Relaxed structures from a DFT study of Cl substituting for Ni at the coincidence interface of NiAl(110) with Ru(0001)

They can include metastable forms and reference structures, such as a clean host or a free molecule. Learned potentials proposed many of the starting structures, and made any amorphous part.

A periodic cell (Al56ClNi55Ru60), relaxed in r2SCAN with the first 31 atoms held:
172
Lattice="0 8.0993 0 -11.4542 -4.0497 0 -1.27 0 22.9982" pbc="T T T"
Ru -9.828 -2.694 18.972
Ru -12.131 -1.323 18.952
Ru -7.493 -1.332 18.971
Ru -9.79 0.001 18.965
Ru -5.289 0.001 19.039
Ru -12.131 1.324 18.952
Ru -7.493 1.334 18.971
Ru -2.93 1.272 18.964
Ru -9.828 2.695 18.972
Ru -5.188 2.766 18.962
Ru -12.036 4.05 19.011
Ru -7.566 4.05 18.987
Ru -5.188 5.334 18.962
Ru -2.93 6.829 18.964
Ru -2.924 4.05 19.089
Al -11.429 -2.161 21.174
Al -8.602 -2.043 21.175
Ni -7.287 0.001 21.225
Ni -4.118 0.001 21.246
Ni -1.669 0.001 21.24
Al -5.777 1.871 21.181
Al -8.602 2.044 21.175
Al -11.429 2.162 21.174
Al -2.874 2.252 21.186
Ni -9.928 4.05 21.223
Ni -4.55 4.05 21.21
Ni -1.196 4.05 21.193
Al -2.874 5.849 21.186
Al -5.777 6.229 21.181
Ni -10.062 0.001 21.402
Ni -7.091 4.05 21.38
Ni -8.779 -2.046 0.228
Ni -5.896 -2.006 0.229
Al -4.451 0 0.209
Ni -8.779 2.049 0.23
Ni -5.895 2.007 0.231
Ni -3.034 2.035 0.201
Ni -0.183 2.037 0.194
Al -10.232 4.05 0.192
Al -1.606 4.05 0.211
Ni -3.031 6.067 0.203
Ni -0.183 6.065 0.197
Al -10.217 0.002 0.294
Al -7.335 0 0.271
Al -1.612 0.001 0.295
Al -7.326 4.051 0.252
Al -4.455 4.051 0.305
Ni -5.895 0.001 2.25
Ni -8.79 4.053 2.228
Al -10.219 -2.029 2.257
Al -7.342 -2.025 2.256
Ni -8.781 -0.004 2.269
Ni -3.047 0.005 2.261
Ni -0.178 -0.003 2.262
Al -10.216 2.028 2.259
Al -7.346 2.025 2.254
Al -4.468 2.022 2.256
Al -1.607 2.026 2.256
Ni -3.023 4.047 2.265
Ni -5.909 4.05 2.269
Ni -0.196 4.053 2.271
Al -4.464 6.078 2.253
Al -1.61 6.074 2.257
Ni -11.641 -2.028 4.303
Ni -8.786 -2.023 4.274
Al -10.213 -0.001 4.281
Al -7.341 -0.004 4.274
Al -4.483 0.001 4.278
Al -1.617 -0.003 4.277
Ni -11.642 2.023 4.323
Ni -8.778 2.022 4.274
Ni -5.924 2.03 4.27
Ni -3.042 2.022 4.281
Al -10.208 4.047 4.272
Al -4.468 4.046 4.269
Al -1.616 4.047 4.285
Al -7.364 4.051 4.261
Ni -5.903 6.068 4.268
Ni -3.048 6.072 4.283
Ni -5.92 4.046 6.24
Al -10.223 -2.031 6.326
Al -7.335 -2.025 6.281
Ni -11.65 0.028 6.303
Ni -8.785 -0.027 6.292
Ni -5.92 -0.004 6.308
Ni -3.05 0.022 6.29
Al -10.194 2.026 6.314
Al -7.358 2.017 6.287
Al -4.504 2.018 6.284
Al -1.611 2.024 6.331
Ni -11.639 4.014 6.299
Ni -3.039 4.022 6.307
Ni -8.8 4.07 6.298
Al -4.48 6.077 6.291
Al -1.642 6.066 6.319
Ni -8.67 -2.059 8.343
Al -1.678 -0.078 8.261
Al -7.342 -0.009 8.332
Al -4.505 0.003 8.334
Al -10.169 0.066 8.261
Ni -5.937 2.002 8.33
Ni -3.178 2.053 8.346
Al -10.154 3.991 8.332
Al -7.325 4.043 8.251
Al -4.527 4.048 8.258
Al -1.692 4.1 8.341
Ni -5.913 6.09 8.329
Ni -11.65 2.019 8.402
Ni -8.707 2.039 8.36
Ni -3.143 6.048 8.365
Cl -11.649 -2.039 9.2
Ni -8.857 -0.017 10.224
Ni -2.999 0.01 10.224
Ni -5.938 4.048 10.157
Ni -8.564 4.014 10.335
Ni -3.309 4.084 10.348
Al -7.25 -1.974 10.424
Ni -5.933 0 10.367
Ni -11.366 0.089 10.422
Al -7.331 1.935 10.435
Al -4.617 1.978 10.425
Al -10.167 2.224 10.414
Ni -11.957 3.957 10.432
Al -1.688 5.868 10.416
Al -4.539 6.156 10.43
Al -9.856 -2.207 10.605
Al -2.005 2.206 10.594
Ru -10.489 4.053 12.524
Ru -1.398 4.051 12.53
Ru -5.935 -1.343 12.636
Ru -8.182 0.004 12.6
Ru -3.706 0.007 12.601
Ru -5.946 1.347 12.639
Ru -8.267 2.736 12.638
Ru -5.943 4.053 12.627
Ru -3.623 5.396 12.644
Ru -10.575 -1.26 12.678
Ru -10.553 1.284 12.659
Ru -1.329 1.288 12.69
Ru -3.639 2.718 12.65
Ru -8.241 5.368 12.65
Ru -1.349 6.8 12.667
Ru -9.791 -2.694 14.742
Ru -12.09 -1.347 14.74
Ru -7.496 -1.35 14.743
Ru -9.756 0.01 14.743
Ru -12.085 1.349 14.73
Ru -2.917 1.342 14.729
Ru -7.496 1.352 14.747
Ru -9.791 2.698 14.745
Ru -5.202 2.71 14.737
Ru -7.491 4.046 14.727
Ru -5.2 5.392 14.733
Ru -2.916 6.763 14.72
Ru -5.217 0.004 14.753
Ru -12.054 4.044 14.797
Ru -2.922 4.054 14.776
Ru -3.702 0.001 16.84
Ru -10.528 4.051 16.85
Ru -1.393 4.053 16.823
Ru -5.96 -1.355 16.863
Ru -10.551 -1.338 16.879
Ru -8.249 -0.002 16.881
Ru -10.553 1.34 16.881
Ru -1.384 1.34 16.89
Ru -5.958 1.356 16.865
Ru -8.261 2.701 16.868
Ru -3.666 2.698 16.88
Ru -5.987 4.049 16.886
Ru -8.26 5.397 16.87
Ru -3.666 5.405 16.878
Ru -1.385 6.756 16.887

A periodic cell (Al56ClNi55Ru60), relaxed in r2SCAN with the first 31 atoms held:
172
Lattice="0 8.0993 0 -11.4542 -4.0497 0 -1.27 0 22.9982" pbc="T T T"
Ru -9.828 -2.694 18.972
Ru -12.131 -1.323 18.952
Ru -7.493 -1.332 18.971
Ru -9.79 0.001 18.965
Ru -5.289 0.001 19.039
Ru -12.131 1.324 18.952
Ru -7.493 1.334 18.971
Ru -2.93 1.272 18.964
Ru -9.828 2.695 18.972
Ru -5.188 2.766 18.962
Ru -12.036 4.05 19.011
Ru -7.566 4.05 18.987
Ru -5.188 5.334 18.962
Ru -2.93 6.829 18.964
Ru -2.924 4.05 19.089
Al -11.429 -2.161 21.174
Al -8.602 -2.043 21.175
Ni -7.287 0.001 21.225
Ni -4.118 0.001 21.246
Ni -1.669 0.001 21.24
Al -5.777 1.871 21.181
Al -8.602 2.044 21.175
Al -11.429 2.162 21.174
Al -2.874 2.252 21.186
Ni -9.928 4.05 21.223
Ni -4.55 4.05 21.21
Ni -1.196 4.05 21.193
Al -2.874 5.849 21.186
Al -5.777 6.229 21.181
Ni -10.062 0.001 21.402
Ni -7.091 4.05 21.38
Ni -8.767 -2.046 0.231
Ni -5.889 -2.001 0.233
Al -4.443 0.001 0.211
Ni -8.766 2.05 0.232
Ni -5.889 2.005 0.233
Ni -3.031 2.037 0.204
Ni -0.175 2.037 0.201
Al -10.219 4.05 0.198
Al -1.604 4.051 0.213
Ni -3.029 6.067 0.204
Ni -0.177 6.066 0.201
Al -10.207 0.003 0.296
Al -7.328 0.001 0.274
Al -1.607 0.003 0.298
Al -7.315 4.052 0.26
Al -4.454 4.052 0.311
Ni -5.88 0.002 2.245
Ni -8.764 4.053 2.246
Al -10.197 -2.026 2.257
Al -7.324 -2.024 2.269
Ni -8.76 0.003 2.278
Ni -3.039 0.003 2.274
Ni -0.163 0.003 2.265
Al -10.197 2.032 2.256
Al -7.323 2.029 2.269
Al -4.459 2.025 2.268
Al -1.6 2.028 2.255
Ni -5.894 4.052 2.296
Ni -3.022 4.052 2.277
Ni -0.184 4.053 2.269
Al -4.459 6.079 2.267
Al -1.601 6.076 2.254
Ni -11.623 -2.026 4.288
Ni -8.762 -2.021 4.284
Al -10.196 0.001 4.282
Al -7.321 0.001 4.277
Al -4.456 0.002 4.284
Al -1.6 0.002 4.284
Ni -11.622 2.029 4.288
Ni -8.761 2.023 4.283
Ni -5.891 2.019 4.307
Ni -3.023 2.028 4.29
Al -10.187 4.051 4.276
Al -7.325 4.051 4.302
Al -4.467 4.051 4.307
Al -1.592 4.051 4.279
Ni -5.891 6.083 4.307
Ni -3.024 6.075 4.29
Al -10.192 -2.027 6.319
Al -7.332 -2.022 6.311
Ni -11.631 0.001 6.297
Ni -8.763 0.001 6.285
Ni -5.885 0 6.289
Ni -3.023 0 6.309
Al -10.192 2.028 6.319
Al -7.332 2.023 6.311
Al -4.442 2.021 6.319
Al -1.597 2.026 6.332
Ni -11.615 4.05 6.288
Ni -8.781 4.05 6.296
Ni -2.989 4.051 6.274
Al -4.443 6.08 6.319
Al -1.597 6.074 6.331
Ni -5.897 4.05 6.387
Al -4.402 4.05 8.248
Ni -5.883 -1.918 8.303
Al -10.199 0 8.264
Al -7.377 0.001 8.312
Al -1.571 0 8.276
Ni -5.882 1.92 8.3
Al -10.212 4.05 8.334
Al -7.362 4.052 8.307
Ni -8.741 -2.061 8.373
Ni -11.623 -2.012 8.376
Al -4.404 0.001 8.359
Ni -11.622 2.011 8.377
Ni -3.041 2.049 8.424
Ni -8.739 2.062 8.373
Al -1.584 4.05 8.36
Ni -3.042 6.05 8.421
Ni -8.914 0.001 10.246
Ni -6.036 0 10.317
Ni -11.694 4.052 10.331
Ni -8.764 4.051 10.346
Al -10.169 -2.168 10.401
Al -7.392 -1.911 10.433
Ni -11.37 0.002 10.378
Ni -2.603 0.001 10.388
Al -7.394 1.91 10.435
Al -10.169 2.171 10.401
Al -1.57 2.272 10.418
Cl -5.777 4.039 10.397
Ni -3.203 4.051 10.369
Al -1.572 5.831 10.417
Al -4.348 1.689 10.482
Al -4.347 6.411 10.482
Ru -1.405 4.053 12.535
Ru -5.949 -1.352 12.617
Ru -10.573 -1.272 12.645
Ru -8.185 0.003 12.597
Ru -3.712 0.004 12.617
Ru -10.572 1.278 12.645
Ru -1.374 1.278 12.636
Ru -5.95 1.354 12.619
Ru -8.281 2.743 12.625
Ru -10.496 4.053 12.558
Ru -8.282 5.363 12.624
Ru -1.373 6.826 12.634
Ru -3.632 2.718 12.653
Ru -5.952 4.053 12.724
Ru -3.635 5.383 12.656
Ru -9.804 -2.693 14.743
Ru -7.502 -1.353 14.737
Ru -12.098 -1.348 14.719
Ru -9.764 0.003 14.726
Ru -2.924 1.342 14.735
Ru -12.097 1.351 14.719
Ru -7.501 1.358 14.739
Ru -9.804 2.697 14.742
Ru -5.198 2.694 14.75
Ru -7.524 4.053 14.738
Ru -2.924 6.761 14.732
Ru -5.232 0.002 14.753
Ru -12.06 4.051 14.774
Ru -2.926 4.05 14.788
Ru -5.199 5.411 14.752
Ru -3.706 0 16.84
Ru -10.538 4.05 16.845
Ru -1.393 4.051 16.82
Ru -5.967 -1.354 16.867
Ru -10.56 -1.338 16.873
Ru -8.254 -0.001 16.875
Ru -10.56 1.338 16.875
Ru -1.384 1.343 16.883
Ru -5.965 1.355 16.867
Ru -8.269 2.699 16.869
Ru -3.669 2.696 16.886
Ru -5.994 4.049 16.884
Ru -8.268 5.401 16.87
Ru -3.667 5.405 16.886
Ru -1.386 6.757 16.88

A slab (Al56ClNi55Ru60), relaxed in r2SCAN with the first 31 atoms held:
172
Lattice="0 8.0993 0 -11.4542 -4.0497 0 0 0 33.82" pbc="T T F"
Ru -9.828 -2.691 12.832
Ru -7.493 -1.33 12.831
Ru -9.79 0.003 12.825
Ru -7.493 1.337 12.831
Ru -2.93 1.274 12.824
Ru -9.828 2.698 12.832
Ru -0.677 2.729 12.812
Ru -5.188 2.769 12.822
Ru -7.566 4.053 12.847
Ru -5.188 5.337 12.822
Ru -0.677 5.376 12.812
Ru -2.93 6.832 12.824
Ru -5.289 0.003 12.898
Ru -0.582 0.003 12.871
Ru -2.924 4.053 12.949
Al -11.429 -2.158 15.034
Al -8.602 -2.04 15.035
Al -5.777 -1.868 15.041
Al -5.777 1.874 15.041
Al -8.602 2.047 15.035
Al -11.429 2.165 15.034
Al -2.874 2.255 15.046
Al -2.874 5.851 15.046
Ni -7.287 0.003 15.085
Ni -4.118 0.003 15.106
Ni -1.669 0.003 15.1
Ni -9.928 4.053 15.083
Ni -4.55 4.053 15.07
Ni -1.196 4.053 15.053
Ni -7.091 4.053 15.24
Ni -10.062 0.003 15.262
Ru -8.252 -2.699 6.513
Ru -5.961 -1.35 6.513
Ru -10.545 -1.343 6.512
Ru -8.248 0.007 6.511
Ru -3.679 0.006 6.516
Ru -10.545 1.35 6.513
Ru -5.961 1.357 6.514
Ru -1.382 1.356 6.515
Ru -8.252 2.706 6.512
Ru -3.672 2.697 6.515
Ru -10.538 4.055 6.505
Ru -5.963 4.056 6.519
Ru -1.384 4.056 6.509
Ru -3.672 5.409 6.515
Ru -1.383 6.751 6.515
Ru -9.795 -2.693 8.586
Ru -7.506 -1.347 8.592
Ru -9.793 0.003 8.575
Ru -5.219 0.003 8.579
Ru -0.631 0.003 8.587
Ru -7.506 1.354 8.593
Ru -2.922 1.354 8.585
Ru -9.795 2.699 8.586
Ru -5.214 2.706 8.592
Ru -0.631 2.7 8.581
Ru -7.505 4.053 8.574
Ru -2.928 4.053 8.588
Ru -5.214 5.4 8.594
Ru -0.631 5.406 8.581
Ru -2.923 6.753 8.584
Ru -8.268 -2.701 10.733
Ru -10.56 -1.337 10.742
Ru -5.967 -1.349 10.73
Ru -8.264 0.003 10.733
Ru -3.708 0.003 10.7
Ru -10.56 1.343 10.741
Ru -1.39 1.345 10.745
Ru -5.967 1.355 10.729
Ru -8.268 2.707 10.734
Ru -3.672 2.702 10.743
Ru -10.546 4.053 10.699
Ru -5.995 4.053 10.74
Ru -1.402 4.053 10.681
Ru -3.672 5.404 10.742
Ru -1.39 6.76 10.745
Ni -10.04 -2.045 17.094
Ni -7.16 -2.001 17.095
Al -8.6 0.003 17.134
Al -5.716 0.004 17.07
Al -0.036 0.003 17.059
Ni -7.159 2.008 17.094
Ni -4.303 2.038 17.066
Ni -1.449 2.038 17.063
Ni -10.039 2.052 17.093
Al -8.588 4.054 17.122
Al -2.876 4.053 17.078
Ni -4.301 6.069 17.066
Ni -1.45 6.068 17.066
Al -2.88 0.004 17.158
Al -5.723 4.054 17.173
Al -0.027 4.054 17.158
Al -8.597 -2.022 19.13
Al -5.733 -2.018 19.129
Ni -10.033 0.004 19.134
Ni -7.154 0.007 19.11
Ni -4.316 0.006 19.132
Ni -1.437 0.004 19.121
Al -8.597 2.031 19.128
Al -5.733 2.029 19.128
Al -2.876 2.031 19.12
Al -0.016 2.025 19.123
Ni -10.038 4.053 19.111
Ni -4.296 4.057 19.147
Ni -1.46 4.054 19.141
Al -2.877 6.078 19.122
Al -0.017 6.082 19.123
Ni -7.166 4.058 19.157
Al -8.593 0.002 21.146
Al -2.881 0.002 21.144
Al 0 0.003 21.148
Ni -10.026 2.025 21.146
Al -0.015 4.053 21.147
Ni -10.025 -2.02 21.151
Ni -7.165 -2.023 21.163
Al -5.738 0 21.155
Ni -7.164 2.025 21.159
Ni -4.311 2.028 21.154
Ni -1.448 2.025 21.15
Al -8.596 4.052 21.167
Al -5.741 4.052 21.183
Al -2.881 4.052 21.169
Ni -4.31 6.071 21.156
Ni -1.45 6.081 21.155
Al -0.011 2.027 23.15
Al -0.004 6.083 23.15
Al -8.59 -2.023 23.185
Ni -10.03 0.002 23.165
Ni -7.161 -0.004 23.186
Ni -4.315 -0.001 23.178
Ni -1.45 0.001 23.155
Al -8.597 2.028 23.173
Al -5.736 2.033 23.188
Al -2.878 2.031 23.172
Ni -4.316 4.049 23.219
Ni -10.005 4.056 23.203
Ni -1.447 4.059 23.19
Al -5.737 6.069 23.196
Al -2.89 6.075 23.184
Ni -7.174 4.046 23.256
Ni -10.053 -2.031 25.155
Ni -7.163 -1.992 25.237
Al -8.629 0.013 25.181
Al -5.729 0.017 25.194
Al -2.861 0.009 25.165
Al -0.027 0.01 25.163
Ni -7.183 2.025 25.2
Ni -1.427 2.038 25.167
Ni -10.042 2.057 25.163
Ni -4.289 2.059 25.211
Al -2.861 4.062 25.223
Al 0 4.061 25.18
Ni -1.42 6.082 25.157
Al -8.563 4.069 25.318
Al -5.761 4.058 25.288
Ni -4.328 6.064 25.252
Ni -10.084 0.026 27.108
Ni -7.234 0.035 27.114
Ni -4.213 -0.003 27.089
Ni -1.43 0.016 27.095
Ni -10.138 4.07 27.095
Ni -1.392 4.066 27.117
Al -8.687 -1.981 27.236
Al -5.699 1.918 27.213
Ni -4.229 3.988 27.167
Al -5.737 -1.88 27.3
Al -8.663 2.041 27.256
Al -2.822 2.024 27.308
Al -0.021 2.042 27.322
Al -2.807 6.09 27.264
Al -0.017 6.095 27.321
Cl -5.577 4.7 28.961

A slab (Al56ClNi55Ru60), relaxed in r2SCAN with the first 31 atoms held:
172
Lattice="0 8.0993 0 -11.4542 -4.0497 0 0 0 33.82" pbc="T T F"
Ru -9.828 -2.691 12.832
Ru -7.493 -1.33 12.831
Ru -9.79 0.003 12.825
Ru -7.493 1.337 12.831
Ru -2.93 1.274 12.824
Ru -9.828 2.698 12.832
Ru -0.677 2.729 12.812
Ru -5.188 2.769 12.822
Ru -7.566 4.053 12.847
Ru -5.188 5.337 12.822
Ru -0.677 5.376 12.812
Ru -2.93 6.832 12.824
Ru -5.289 0.003 12.898
Ru -0.582 0.003 12.871
Ru -2.924 4.053 12.949
Al -11.429 -2.158 15.034
Al -8.602 -2.04 15.035
Al -5.777 -1.868 15.041
Al -5.777 1.874 15.041
Al -8.602 2.047 15.035
Al -11.429 2.165 15.034
Al -2.874 2.255 15.046
Al -2.874 5.851 15.046
Ni -7.287 0.003 15.085
Ni -4.118 0.003 15.106
Ni -1.669 0.003 15.1
Ni -9.928 4.053 15.083
Ni -4.55 4.053 15.07
Ni -1.196 4.053 15.053
Ni -7.091 4.053 15.24
Ni -10.062 0.003 15.262
Cl -4.43 4.054 4.558
Ru -8.257 -2.692 6.519
Ru -10.54 -1.349 6.512
Ru -5.978 -1.32 6.522
Ru -8.255 0.004 6.515
Ru -3.679 0.005 6.519
Ru -5.979 1.325 6.523
Ru -1.368 1.35 6.52
Ru -10.54 1.354 6.513
Ru -8.257 2.697 6.517
Ru -3.667 2.69 6.496
Ru -10.539 4.055 6.506
Ru -5.97 4.055 6.503
Ru -1.345 4.054 6.514
Ru -3.666 5.414 6.496
Ru -1.368 6.755 6.519
Ru -9.791 -2.691 8.587
Ru -7.505 -1.351 8.595
Ru -9.794 0.002 8.581
Ru -5.217 0.003 8.579
Ru -0.629 0.003 8.582
Ru -2.918 1.343 8.58
Ru -7.504 1.356 8.595
Ru -9.79 2.696 8.587
Ru -5.214 2.7 8.591
Ru -0.632 2.701 8.58
Ru -7.514 4.052 8.574
Ru -2.919 4.052 8.585
Ru -5.213 5.407 8.593
Ru -0.632 5.406 8.581
Ru -2.918 6.762 8.579
Ru -8.266 -2.702 10.737
Ru -5.965 -1.351 10.731
Ru -10.561 -1.339 10.743
Ru -8.263 0.002 10.737
Ru -3.708 0.003 10.705
Ru -10.561 1.344 10.743
Ru -1.39 1.345 10.748
Ru -5.965 1.356 10.729
Ru -8.266 2.707 10.738
Ru -3.668 2.7 10.736
Ru -10.544 4.052 10.701
Ru -5.996 4.053 10.732
Ru -1.401 4.053 10.679
Ru -3.667 5.406 10.735
Ru -1.39 6.759 10.748
Ni -10.04 -2.046 17.093
Ni -7.16 -2.002 17.094
Al -8.6 0.002 17.134
Al -5.717 0.002 17.071
Al -0.036 0.002 17.059
Ni -7.161 2.006 17.094
Ni -4.302 2.036 17.064
Ni -1.449 2.037 17.065
Ni -10.039 2.051 17.093
Al -8.588 4.052 17.122
Al -2.876 4.052 17.077
Ni -4.302 6.067 17.064
Ni -1.449 6.067 17.065
Al -2.879 0.002 17.159
Al -5.725 4.051 17.174
Al -0.026 4.052 17.158
Al -8.598 -2.025 19.13
Al -5.733 -2.022 19.129
Ni -10.033 0.001 19.135
Ni -7.156 0.001 19.108
Ni -4.317 0.001 19.13
Ni -1.436 0.001 19.125
Al -8.598 2.028 19.13
Al -5.734 2.025 19.129
Al -2.876 2.027 19.121
Al -0.016 2.022 19.123
Ni -10.038 4.051 19.11
Ni -4.296 4.051 19.146
Ni -1.459 4.051 19.135
Al -2.877 6.075 19.121
Al -0.015 6.08 19.123
Ni -7.169 4.051 19.158
Al -8.597 0.001 21.148
Al -2.876 0.001 21.144
Al -0.011 4.05 21.148
Ni -1.442 6.077 21.15
Ni -10.029 -2.024 21.151
Ni -7.169 -2.022 21.163
Al -5.739 0.001 21.151
Al -0.001 0.001 21.154
Ni -10.029 2.025 21.151
Ni -7.17 2.023 21.164
Ni -4.31 2.027 21.156
Ni -1.443 2.024 21.151
Al -8.599 4.05 21.171
Al -5.744 4.05 21.177
Al -2.879 4.05 21.166
Ni -4.309 6.073 21.157
Al -8.601 -2.026 23.179
Al -5.739 -2.026 23.181
Ni -10.031 0 23.179
Ni -7.17 0 23.184
Ni -4.308 0 23.176
Ni -1.449 0 23.174
Al -8.601 2.026 23.179
Al -5.739 2.027 23.181
Al -2.874 2.028 23.165
Al -0.009 2.021 23.162
Ni -10.013 4.05 23.21
Ni -4.325 4.05 23.215
Ni -1.433 4.05 23.181
Al -2.874 6.072 23.165
Al -0.009 6.078 23.162
Ni -7.172 4.05 23.259
Ni -10.043 -2.042 25.172
Ni -7.17 -2.004 25.186
Al -8.614 0 25.206
Al -5.724 -0.001 25.206
Al -2.88 0 25.188
Al -0.029 0 25.181
Ni -10.043 2.042 25.172
Ni -7.17 2.003 25.186
Ni -4.295 2.043 25.172
Ni -1.442 2.025 25.179
Al -2.854 4.05 25.185
Al -0.003 4.05 25.191
Ni -4.296 6.056 25.174
Ni -1.441 6.074 25.176
Al -8.566 4.05 25.315
Al -5.774 4.05 25.317
Ni -10.081 0 27.115
Ni -7.171 0 27.134
Ni -4.255 -0.001 27.113
Ni -1.455 0 27.108
Ni -10.133 4.05 27.105
Ni -4.207 4.049 27.107
Ni -1.428 4.05 27.111
Al -8.643 -2.011 27.249
Al -5.695 -2.01 27.25
Al -5.695 2.01 27.249
Al -8.644 2.011 27.25
Al -2.858 2.024 27.318
Al -0.026 2.025 27.319
Al -2.858 6.074 27.319
Al -0.026 6.074 27.32
